Relaxed structures from a DFT study of these cases:
- an O vacancy with 2 N in place of 2 O beside it near the interface of amorphous Al2O3 on amorphous InGaZnO4
- an O vacancy near the interface of amorphous Al2O3 on amorphous InGaZnO4

They can include metastable forms and reference structures, such as a clean host or a free molecule. Learned potentials proposed many of the starting structures, and made any amorphous part.

A periodic cell (Al52Ga20In20N2O155Zn20, charge +1, net moment 1 μB), relaxed in r2SCAN:
269
Lattice="11 0 0 0 11 0 0 0 25.6374" pbc="T T T"
O 7.588 9.459 0.227
O 0.289 9.892 0.247
Ga 8.3 3.72 0.317
In 2.582 3.914 0.508
O 5.712 7.159 0.644
Zn 6.945 0.228 0.665
Zn 3.558 0.505 0.672
Ga 5.704 5.276 1.075
O 8.991 5.288 1.092
In 3.588 7.485 1.075
O 1.403 7.694 1.127
In 9.426 9.061 1.055
O 5.868 3.196 1.179
In 10.97 6.111 1.161
O 3.851 5.357 1.32
O 3.109 2.163 1.647
O 9.082 2.617 1.605
Zn 10.983 2.859 1.64
O 3.37 9.779 1.592
O 0.429 0.942 1.751
Zn 1.492 9.617 1.839
O 0.95 4.423 2.178
O 5.853 0.248 2.349
O 9.673 7.502 2.52
O 8.836 10.555 2.488
Ga 5.82 2.077 2.573
O 6.421 5.519 2.858
Zn 8.478 5.771 2.949
Ga 10.412 0.258 3.107
O 4.337 7.665 3.078
Ga 2.869 1.965 3.44
Zn 8.877 2.82 3.508
O 0.448 9.689 3.505
In 4.309 9.841 3.486
O 1.097 6.673 3.676
O 7.179 2.048 3.836
O 4.621 2.635 3.902
Ga 10.776 7.934 3.945
Zn 5.023 4.649 3.966
Ga 1.358 4.835 3.965
In 7.419 10.876 4.137
O 2.932 0.307 4.174
O 9.42 4.493 4.232
Zn 2.911 7.078 4.247
In 6.081 7.283 4.273
O 1.685 2.971 4.382
O 10.146 1.426 4.508
O 6.069 9.345 4.457
O 3.244 5.152 4.566
O 7.983 6.839 4.979
O 3.007 8.777 5.13
Zn 1.634 10.113 5.068
Ga 5.773 2.371 5.49
O 6.224 4.184 5.517
O 8.811 10.027 5.491
Zn 0.149 2.913 5.659
O 10.7 8.072 5.737
O 0.876 4.875 5.891
In 8.385 4.949 5.947
O 6.627 0.841 5.958
O 5.135 6.777 6.116
In 2.812 3.973 6.332
In 9.839 0.481 6.508
O 4.197 2.314 6.611
In 8.737 8.186 6.565
Zn 0.369 6.528 6.739
O 0.91 10.702 6.781
In 3.903 8.214 6.93
Zn 2.761 0.867 7.141
O 9.779 2.571 7.059
O 1.537 2.491 7.181
Zn 5.779 5.32 7.259
O 4.22 10.324 7.333
O 9.47 6.255 7.381
O 1.794 7.636 7.632
In 6.404 10.732 7.667
O 7.505 4.375 7.759
O 7.129 8.742 7.798
O 4.047 4.515 8
Ga 0.958 9.306 8.046
O 8.479 0.365 8.152
In 8.108 2.497 8.513
Ga 4.448 2.582 8.55
O 10.203 9.046 8.643
O 6.115 1.778 8.673
In 0.274 2.992 8.798
Zn 8.608 5.46 9.011
O 4.326 8.152 9
O 3.35 1.139 9.111
Ga 3.926 10.09 9.227
O 6.02 5.936 9.339
O 0.001 1.113 9.627
In 6.377 7.986 9.602
N 2.087 9.64 9.579
O 9.455 3.76 9.67
Ga 4.407 5.199 9.746
Zn 2.255 7.622 9.669
O 5.73 10.247 9.88
O 1.71 3.896 9.999
In 9.411 10.902 9.991
Ga 10.091 7.918 10.137
Zn 1.692 0.402 10.177
O 8.435 7.061 10.171
O 4.507 3.42 10.318
O 0.522 6.848 10.424
Zn 6.152 1.101 10.569
O 8.072 1.451 10.595
O 3.311 6.309 10.738
Ga 2.91 2.973 11.179
O 9.809 9.364 11.328
In 1.103 5.211 11.604
O 2.185 1.39 11.734
In 9.13 2.834 11.727
Ga 4.167 7.489 11.898
Zn 7.929 6.44 11.978
O 6.036 7.646 11.957
N 3.46 9.259 11.997
O 5.162 1.342 12.202
O 10.933 3.562 12.305
O 8.147 4.634 12.375
O 2.764 4.19 12.536
Zn 4.716 10.559 12.582
O 10.05 1.036 12.79
Ga 0.871 1.345 13.011
Ga 9.794 9.082 13.154
O 8.347 7.875 13.272
Ga 2.1 9.244 13.289
O 0.516 8.276 13.434
O 3.624 6.937 13.518
Ga 5.848 2.234 13.622
O 0.429 5.621 13.608
O 7.701 2.293 13.692
Zn 4.035 4.939 13.667
Ga 6.608 8.318 13.717
O 5.792 4.059 13.89
O 6.116 10.101 13.941
O 1.471 10.834 13.948
Al 7.753 4.146 14.024
Al 0.033 3.984 14.102
O 0.979 2.52 14.363
Al 0.576 6.964 14.658
O 9.52 9.997 14.693
In 9.267 1.139 14.794
O 9.405 3.738 14.855
O 7.507 5.627 15.026
O 3.045 9.139 14.962
O 5.734 7.577 15.237
O 5.261 1.48 15.256
Al 3.667 7.452 15.324
Al 6.12 10.93 15.548
O 4.128 5.67 15.589
O 1.972 6.732 15.646
O 10.198 7.24 15.69
Al 1.977 10.423 15.671
O 3.062 3.413 15.823
Al 5.863 5.658 15.829
O 7.731 0.363 16.133
Al 1.403 2.507 16.095
O 0.644 4.271 16.082
Al 8.621 6.516 16.132
Al 2.421 5.047 16.156
Al 9.844 8.988 16.15
O 2.285 1.001 16.301
Al 4.582 2.744 16.402
O 8.178 8.28 16.386
O 0.517 9.634 16.373
O 10.549 1.862 16.498
Al 9.822 3.559 16.692
O 5.816 4.03 16.712
O 5.501 9.763 16.72
Al 6.498 8.229 16.91
O 8.918 5.111 17.203
O 8.105 2.76 17.266
O 6.676 6.381 17.35
O 3.934 7.685 17.294
Al 7.298 4.258 17.642
O 2.75 10.147 17.639
Al 7.869 1.099 17.748
O 4.315 1.923 17.916
O 2.483 5.222 17.904
Al 4.219 9.317 17.86
Al 2.643 1.052 18.143
O 1.548 2.58 18.056
Al 1.013 9.566 18.081
Al 2.751 6.881 18.376
O 10.32 3.496 18.518
O 10.178 9.075 18.498
O 6.472 0.489 18.639
Al 10.875 1.762 18.615
O 1.378 7.937 18.583
O 9.315 0.753 18.704
Al 1.13 4.29 18.684
O 6.689 8.493 18.692
O 0.889 0.191 18.812
O 0.093 5.737 18.893
Al 7.184 6.781 19.137
Al 9.439 5.038 19.227
O 7.463 4.722 19.335
O 8.923 6.837 19.314
Al 10.688 7.424 19.273
Al 5.125 1.495 19.473
O 4.537 9.337 19.642
Al 9.471 10.265 19.638
Al 6.371 9.95 19.808
O 3.349 0.872 19.872
O 3.466 6.722 19.976
O 5.948 6.372 20.347
O 0.44 1.899 20.428
O 5.996 2.784 20.449
O 1.861 4.229 20.37
O 7.993 10.137 20.502
Al 0.967 0.186 20.709
Al 6.154 4.607 20.798
Al 4.844 7.745 20.764
O 2.062 9.749 20.84
O 5.571 0.339 20.882
O 9.763 4.704 20.948
O 0.101 7.468 21.001
Al 3.751 10.46 20.954
Al 2.946 5.452 21.083
O 10.444 10.343 21.063
Al 1.28 2.968 21.489
O 6.201 8.762 21.456
O 4.378 4.546 21.638
Al 6.605 1.643 21.823
Al 0.053 5.771 21.82
Al 1.661 8.164 21.777
O 3.61 8.246 22.015
Al 7.595 9.593 22.14
O 1.819 6.272 22.167
O 8.272 2.322 22.252
O 7.191 4.836 22.305
Al 8.878 4.178 22.403
O 0.993 0.466 22.52
O 2.687 2.44 22.503
O 0.419 3.95 22.643
O 3.866 10.921 22.759
Al 4.143 3.346 22.923
Al 10.606 10.226 22.865
O 6.991 0.081 23.003
O 9.066 9.058 22.988
O 5.612 2.376 23.127
O 9.786 5.921 23.098
Al 2.463 0.836 23.308
O 0.773 8.854 23.275
O 5.03 6.425 23.578
Al 4.151 7.896 23.638
Al 6.582 5.742 23.713
Al 5.351 10.814 23.74
Al 9.283 7.445 23.769
Al 8.714 1.703 23.873
O 10.005 0.507 24.187
O 9.315 3.519 24.214
O 7.584 7.149 24.194
O 5.37 9.108 24.249
Al 0.103 3.911 24.342
O 4.064 3.452 24.691
O 2.836 8.031 24.766
O 2.15 0.508 24.966
Al 5.719 2.624 25.024
Al 1.053 8.379 25.012
O 6.696 4.585 25.097
O 5.202 0.79 25.23
O 7.506 1.927 25.176
O 1.011 5.122 25.215
O 10.279 7.644 25.227
Al 6.568 8.207 25.204
O 0.588 2.55 25.35
Al 0.448 0.719 25.513

A periodic cell (Al52Ga20In20N2O155Zn20, charge +2), relaxed in r2SCAN:
269
Lattice="11 0 0 0 11 0 0 0 25.6374" pbc="T T T"
O 7.572 9.481 0.229
O 0.272 9.911 0.24
Ga 8.291 3.745 0.289
In 2.579 3.949 0.513
Zn 6.924 0.242 0.682
Zn 3.538 0.541 0.682
O 5.698 7.188 0.655
Ga 5.693 5.305 1.074
O 8.98 5.313 1.075
In 3.578 7.52 1.088
O 1.392 7.72 1.133
In 9.409 9.085 1.053
O 5.847 3.232 1.174
In 10.963 6.136 1.155
O 3.842 5.387 1.343
O 9.091 2.695 1.617
Zn 0.004 2.887 1.638
O 3.34 9.829 1.627
O 0.401 0.963 1.74
O 3.079 2.192 1.665
Zn 1.462 9.642 1.838
O 0.937 4.471 2.179
O 5.832 0.288 2.37
O 9.642 7.525 2.526
O 8.799 10.596 2.477
Ga 5.795 2.121 2.569
O 6.41 5.567 2.864
Zn 8.451 5.801 2.923
Ga 10.376 0.295 3.095
O 4.313 7.712 3.096
Ga 2.847 2.015 3.464
Zn 8.867 2.87 3.521
O 0.404 9.719 3.501
In 4.268 9.894 3.521
O 1.071 6.715 3.699
O 7.158 2.115 3.826
O 4.601 2.697 3.892
Zn 4.989 4.708 3.95
Ga 1.345 4.878 3.974
Ga 10.736 7.962 3.955
In 7.384 10.926 4.129
O 9.378 4.56 4.237
O 2.908 0.375 4.255
Zn 2.886 7.124 4.263
In 6.053 7.339 4.288
O 1.634 3.021 4.366
O 10.115 1.463 4.496
O 6.028 9.403 4.492
O 3.221 5.197 4.587
O 7.941 6.918 5.027
O 2.968 8.825 5.146
Zn 1.574 10.134 5.063
Ga 5.757 2.444 5.473
O 6.187 4.263 5.529
O 8.768 10.066 5.497
Zn 0.15 2.958 5.665
O 10.674 8.128 5.753
O 6.627 0.922 5.943
O 0.866 4.933 5.919
In 8.335 5.021 5.945
O 5.081 6.834 6.127
In 2.808 4.088 6.401
In 9.818 0.52 6.487
O 4.165 2.377 6.567
In 8.707 8.248 6.598
Zn 0.338 6.582 6.752
O 0.876 10.74 6.783
In 3.878 8.277 6.944
Zn 2.752 0.928 7.012
O 9.788 2.596 7.055
O 1.537 2.548 7.17
Zn 5.713 5.363 7.277
O 4.233 10.387 7.301
O 9.442 6.316 7.399
O 1.777 7.691 7.653
In 6.396 10.831 7.651
O 7.499 4.405 7.763
O 7.097 8.848 7.845
O 8.469 0.41 8.148
O 4.056 4.517 8.109
Ga 0.908 9.348 8.054
In 8.122 2.536 8.498
Ga 4.398 2.655 8.502
O 6.09 1.872 8.604
O 10.156 9.051 8.662
In 0.269 3 8.786
O 3.292 1.187 9.044
Zn 8.594 5.485 9.01
O 4.268 8.291 9.057
O 6.003 6.068 9.182
Ga 3.895 10.247 9.176
O 10.986 1.084 9.601
In 6.36 8.083 9.623
N 2.061 9.696 9.568
O 9.475 3.781 9.665
Zn 2.288 7.663 9.666
O 1.691 3.893 10.004
Ga 4.655 5.182 10.044
O 5.638 10.431 9.951
In 9.36 10.905 10.001
Zn 1.685 0.474 10.164
O 8.347 7.025 10.23
Ga 10.007 7.894 10.154
O 4.559 3.326 10.378
O 0.509 6.907 10.421
Zn 6.056 1.457 10.531
O 8.041 1.494 10.574
O 3.266 6.332 10.659
Ga 2.88 3.021 11.183
O 9.686 9.341 11.324
In 1.091 5.247 11.589
O 2.223 1.403 11.713
In 9.199 2.774 11.736
O 5.529 5.74 11.918
Zn 7.603 6.199 11.948
Ga 4.384 7.185 11.93
O 5.839 8.431 11.9
Zn 5.56 10.329 12.137
O 5.248 1.18 12.246
O 0.012 3.512 12.296
O 8.192 4.481 12.421
O 2.804 4.264 12.528
O 10.109 0.965 12.749
Ga 0.911 1.292 12.991
Ga 9.698 8.96 13.129
O 8.256 7.71 13.198
N 3.341 7.727 13.305
Zn 4.403 4.724 13.374
O 0.41 8.241 13.484
Ga 2.087 9.068 13.478
O 0.395 5.591 13.584
Ga 5.96 1.965 13.713
O 7.805 2.123 13.753
Ga 6.689 8.367 13.84
O 1.577 10.762 13.883
O 5.904 3.773 14.026
O 6.353 10.152 14.045
Al 0.055 3.942 14.106
Al 7.773 4.017 14.069
O 0.964 2.435 14.373
Al 0.512 6.904 14.671
O 9.47 9.911 14.652
In 9.332 1.038 14.807
O 9.422 3.725 14.872
O 7.464 5.564 15.02
O 4.131 5.699 15.221
O 5.702 7.587 15.232
O 3.074 9.221 15.206
Al 3.659 7.514 15.302
O 5.33 1.402 15.388
O 1.984 6.746 15.572
O 10.18 7.213 15.746
Al 1.951 10.484 15.686
Al 6.217 10.89 15.669
O 3.095 3.399 15.806
Al 5.818 5.662 15.8
O 0.688 4.277 15.998
Al 2.463 5.043 16.027
Al 1.419 2.529 16.101
Al 8.583 6.482 16.111
O 7.839 0.289 16.243
Al 9.813 8.979 16.16
O 2.288 1.026 16.327
O 8.132 8.254 16.329
Al 4.596 2.727 16.413
O 0.472 9.703 16.364
O 10.54 1.861 16.513
Al 9.762 3.528 16.693
O 5.723 4.097 16.762
O 5.517 9.726 16.778
Al 6.49 8.204 16.958
O 8.898 5.106 17.205
O 8.04 2.781 17.26
O 6.661 6.374 17.345
O 3.942 7.643 17.277
Al 7.247 4.298 17.642
O 2.729 10.172 17.707
Al 7.878 1.125 17.798
O 2.492 5.232 17.801
Al 4.181 9.298 17.847
O 4.299 1.942 17.945
O 1.543 2.599 18.057
Al 0.99 9.594 18.074
Al 2.641 1.07 18.171
Al 2.728 6.871 18.346
O 10.312 3.51 18.495
O 1.356 7.945 18.527
O 10.15 9.093 18.481
O 6.461 0.504 18.65
Al 10.874 1.783 18.637
Al 1.159 4.308 18.643
O 6.724 8.476 18.723
O 0.865 0.21 18.825
O 9.311 0.807 18.769
O 0.11 5.741 18.885
Al 9.444 5.033 19.212
Al 7.188 6.765 19.163
Al 10.682 7.432 19.238
O 7.447 4.743 19.341
O 8.935 6.83 19.304
Al 5.114 1.506 19.487
O 4.537 9.335 19.631
Al 9.464 10.286 19.647
Al 6.366 9.953 19.806
O 3.328 0.892 19.901
O 3.443 6.734 19.949
O 1.876 4.245 20.338
O 0.441 1.917 20.441
O 5.928 6.379 20.356
O 5.984 2.795 20.46
O 7.985 10.153 20.511
Al 0.967 0.198 20.716
Al 6.134 4.615 20.805
Al 4.833 7.76 20.754
O 2.061 9.755 20.837
O 5.558 0.342 20.888
O 9.755 4.707 20.94
O 0.107 7.473 20.971
Al 3.751 10.469 20.957
Al 2.944 5.47 21.068
O 10.449 10.336 21.063
Al 1.293 2.997 21.476
O 6.188 8.774 21.462
O 4.364 4.565 21.646
Al 6.59 1.652 21.829
Al 0.038 5.772 21.816
Al 1.662 8.186 21.775
O 3.601 8.242 22.013
O 1.802 6.291 22.142
Al 7.58 9.609 22.146
O 8.257 2.336 22.25
O 7.177 4.852 22.305
Al 8.856 4.184 22.392
O 0.987 0.464 22.527
O 2.679 2.453 22.506
O 0.436 3.987 22.631
O 3.856 10.928 22.766
Al 4.131 3.362 22.93
Al 10.597 10.236 22.867
O 6.982 0.101 23.014
O 9.055 9.074 22.99
O 5.599 2.39 23.135
O 9.774 5.947 23.083
Al 2.455 0.849 23.31
O 0.758 8.852 23.269
O 5.017 6.44 23.598
Al 4.144 7.915 23.642
Al 6.572 5.763 23.711
Al 9.271 7.463 23.771
Al 5.34 10.834 23.75
Al 8.698 1.712 23.869
O 9.992 0.523 24.184
O 9.313 3.539 24.196
O 7.573 7.167 24.198
Al 0.103 3.929 24.33
O 5.36 9.127 24.253
O 4.053 3.475 24.697
O 2.829 8.057 24.774
O 2.14 0.527 24.971
Al 5.708 2.646 25.027
Al 1.044 8.397 25.013
O 6.69 4.61 25.096
O 5.194 0.811 25.244
O 7.505 1.957 25.188
O 1.005 5.144 25.209
O 10.267 7.66 25.232
Al 6.556 8.226 25.206
O 0.576 2.57 25.343
Al 0.433 0.74 25.503

A periodic cell (Al52Ga20In20N2O155Zn20, charge +2), relaxed in r2SCAN:
269
Lattice="11 0 0 0 11 0 0 0 25.6374" pbc="T T T"
O 7.579 9.453 0.241
Ga 8.299 3.732 0.312
O 0.279 9.896 0.264
In 2.587 3.935 0.474
Zn 6.932 0.23 0.615
Zn 3.541 0.516 0.637
O 5.714 7.174 0.677
Ga 5.708 5.283 1.07
O 8.979 5.305 1.115
In 10.954 6.115 1.147
In 3.577 7.475 1.067
In 9.416 9.052 1.065
O 5.877 3.197 1.179
O 1.39 7.692 1.154
O 3.854 5.356 1.327
O 3.114 2.187 1.605
O 9.095 2.628 1.595
Zn 0.001 2.876 1.628
O 3.372 9.784 1.556
O 0.45 0.955 1.754
Zn 1.498 9.619 1.832
O 0.94 4.456 2.194
O 5.888 0.244 2.342
O 8.862 10.544 2.506
Ga 5.857 2.075 2.567
O 9.695 7.524 2.583
O 6.422 5.514 2.865
Zn 8.501 5.777 2.974
Ga 10.429 0.269 3.097
O 4.308 7.676 3.083
Ga 2.903 2.003 3.39
In 4.373 9.844 3.404
Zn 8.884 2.826 3.488
O 0.484 9.713 3.544
O 1.099 6.687 3.806
O 7.197 2.034 3.85
O 4.649 2.64 3.894
Zn 5.025 4.638 3.961
Ga 1.378 4.833 3.969
Ga 10.824 7.981 3.98
O 3.046 0.337 4.094
In 7.44 10.855 4.124
In 6.069 7.26 4.234
O 9.422 4.48 4.257
Zn 2.931 7.09 4.307
O 1.706 2.955 4.369
O 6.091 9.321 4.442
O 10.14 1.425 4.503
O 3.248 5.143 4.574
O 7.972 6.798 4.969
Zn 1.758 10.274 4.998
O 2.989 8.806 5.176
Ga 5.785 2.345 5.493
O 6.219 4.165 5.532
O 8.836 9.965 5.486
Zn 0.164 2.872 5.652
O 0.897 4.803 5.909
In 8.333 4.879 5.947
O 10.716 8.048 5.851
O 6.662 0.818 5.966
O 5.134 6.774 6.089
In 2.841 3.911 6.316
In 9.779 0.507 6.479
In 8.596 8.129 6.538
O 4.228 2.278 6.636
O 0.856 10.678 6.688
Zn 0.295 6.335 6.799
In 3.96 8.251 6.926
O 9.78 2.572 7.063
Zn 2.765 0.843 7.211
O 1.549 2.425 7.166
Zn 5.752 5.325 7.278
Ga 0.54 8.98 7.325
O 9.42 6.238 7.375
O 4.176 10.346 7.404
O 1.775 7.669 7.689
In 6.424 10.745 7.697
O 7.485 4.357 7.785
O 7.05 8.723 7.776
O 4.023 4.497 7.992
O 8.495 0.358 8.161
In 8.107 2.492 8.535
Ga 4.452 2.572 8.586
O 10.191 9.021 8.59
O 6.115 1.757 8.711
In 0.307 2.92 8.817
Zn 8.602 5.424 9.035
O 4.332 8.18 8.97
O 3.352 1.101 9.159
O 5.969 5.938 9.308
Ga 4.049 10.113 9.313
O 0.135 0.978 9.553
In 6.376 7.965 9.63
O 9.488 3.729 9.665
Ga 4.344 5.223 9.737
Zn 2.193 7.756 9.667
O 5.852 10.228 9.891
O 1.707 3.897 9.988
In 9.457 10.918 9.993
Ga 10.072 7.915 10.099
O 8.421 7.045 10.157
Zn 1.749 0.32 10.282
O 4.486 3.444 10.318
O 0.507 6.862 10.376
N 2.595 9.591 10.482
Zn 6.206 1.082 10.622
O 8.114 1.457 10.583
O 3.263 6.364 10.7
Ga 2.901 3.003 11.203
O 9.813 9.357 11.291
In 1.089 5.239 11.587
O 2.196 1.435 11.78
In 9.117 2.849 11.76
N 3.275 9.305 11.817
Ga 4.108 7.543 11.878
O 5.982 7.691 11.924
Zn 7.946 6.463 12.001
O 5.136 1.333 12.184
O 10.931 3.576 12.291
O 8.131 4.654 12.361
O 2.755 4.252 12.524
Zn 4.588 10.567 12.59
O 10.043 1.035 12.766
Ga 0.859 1.356 13.023
Ga 9.773 9.109 13.136
O 8.302 7.93 13.237
Ga 2.066 9.234 13.29
O 0.476 8.282 13.419
O 3.615 6.988 13.503
Ga 5.822 2.242 13.6
O 7.682 2.302 13.648
Zn 4.04 4.991 13.649
O 0.386 5.643 13.583
Ga 6.557 8.35 13.693
O 5.777 4.067 13.86
O 6.027 10.12 13.919
O 1.452 10.837 13.938
Al 7.721 4.164 14.012
Al 0.015 4.005 14.097
O 0.956 2.539 14.359
Al 0.542 6.972 14.65
O 9.503 10.019 14.677
In 9.247 1.158 14.786
O 9.377 3.737 14.835
O 3.048 9.167 14.927
O 7.486 5.65 15.008
O 5.235 1.507 15.238
O 5.718 7.604 15.227
Al 3.654 7.475 15.311
Al 6.08 10.95 15.529
O 4.114 5.693 15.575
O 1.954 6.754 15.618
O 10.167 7.253 15.681
Al 1.97 10.439 15.664
O 3.042 3.437 15.812
Al 5.847 5.69 15.829
O 7.697 0.382 16.106
Al 1.388 2.529 16.088
O 0.618 4.295 16.058
Al 2.405 5.071 16.139
Al 8.586 6.538 16.136
Al 9.828 9.005 16.136
O 2.271 1.022 16.285
Al 4.564 2.772 16.389
O 8.161 8.312 16.375
O 0.506 9.642 16.353
O 10.531 1.877 16.487
Al 9.802 3.573 16.68
O 5.802 4.056 16.699
O 5.478 9.787 16.713
Al 6.484 8.263 16.901
O 8.896 5.121 17.189
O 8.087 2.768 17.251
O 6.674 6.413 17.334
O 3.913 7.703 17.28
Al 7.283 4.263 17.634
O 2.732 10.163 17.615
Al 7.849 1.106 17.729
O 4.303 1.946 17.902
O 2.46 5.241 17.888
Al 4.2 9.333 17.854
O 1.53 2.598 18.042
Al 2.629 1.073 18.127
Al 0.994 9.58 18.064
Al 2.734 6.897 18.366
O 10.302 3.512 18.506
O 10.163 9.09 18.483
O 6.455 0.504 18.631
Al 10.857 1.775 18.602
O 1.364 7.955 18.578
O 9.297 0.762 18.686
Al 1.115 4.306 18.677
O 6.67 8.515 18.685
O 0.876 0.204 18.799
O 0.079 5.752 18.891
Al 7.169 6.802 19.127
Al 9.424 5.054 19.215
O 7.445 4.739 19.324
O 8.908 6.854 19.299
Al 10.674 7.441 19.264
Al 5.113 1.516 19.46
O 4.518 9.354 19.637
Al 9.454 10.276 19.624
Al 6.354 9.97 19.8
O 3.336 0.892 19.855
O 3.452 6.735 19.964
O 5.937 6.393 20.343
O 0.425 1.91 20.415
O 5.984 2.802 20.443
O 1.852 4.237 20.36
O 7.978 10.149 20.494
Al 0.95 0.197 20.695
Al 6.144 4.626 20.788
Al 4.826 7.762 20.754
O 2.054 9.765 20.842
O 5.557 0.358 20.875
O 9.745 4.725 20.94
Al 3.739 10.486 20.938
O 0.085 7.486 20.996
Al 2.932 5.466 21.073
O 10.429 10.35 21.051
Al 1.268 2.977 21.476
O 6.179 8.781 21.457
O 4.369 4.569 21.637
Al 6.597 1.658 21.811
Al 0.035 5.787 21.806
Al 1.649 8.173 21.771
O 3.593 8.233 22.018
Al 7.584 9.603 22.13
O 8.266 2.334 22.249
O 1.799 6.277 22.158
O 7.18 4.847 22.302
Al 8.87 4.188 22.393
O 0.972 0.481 22.509
O 2.676 2.452 22.497
O 0.395 3.949 22.631
O 3.852 10.928 22.748
Al 4.137 3.356 22.908
Al 10.594 10.234 22.852
O 6.982 0.09 22.999
O 9.053 9.068 22.985
O 5.607 2.388 23.12
O 9.781 5.931 23.1
Al 2.447 0.844 23.29
O 0.758 8.863 23.278
O 5.022 6.432 23.627
Al 4.135 7.899 23.64
Al 6.577 5.749 23.711
Al 5.339 10.816 23.722
Al 9.273 7.456 23.764
Al 8.707 1.709 23.867
O 9.996 0.512 24.191
O 9.305 3.53 24.22
O 7.577 7.155 24.198
Al 0.093 3.914 24.33
O 5.352 9.116 24.257
O 4.069 3.468 24.679
O 2.816 8.024 24.773
O 2.131 0.506 24.949
Al 5.716 2.632 25.012
Al 1.04 8.387 25.012
O 6.699 4.596 25.103
O 5.195 0.796 25.217
O 7.501 1.932 25.173
O 1.002 5.124 25.212
O 10.267 7.648 25.236
Al 6.552 8.208 25.204
O 0.583 2.557 25.347
Al 0.435 0.724 25.502
